Relaxed crystal structures

AcTaO4 (Cmc21), relaxed in HSE06:
{"group": "Cmc2_1", "cell": {"a": 3.988, "b": 14.739, "c": 5.798}, "sites": [["Ac", "4a", 0, 0.1641, 0], ["Ta", "4a", 0, 0.4149, 0.0438], ["O", "4a", 0, 0.0821, 0.5722], ["O", "4a", 0, 0.3037, 0.2421], ["O", "4a", 0, 0.3387, 0.7831], ["O", "4a", 0, 0.47, 0.3806]]}
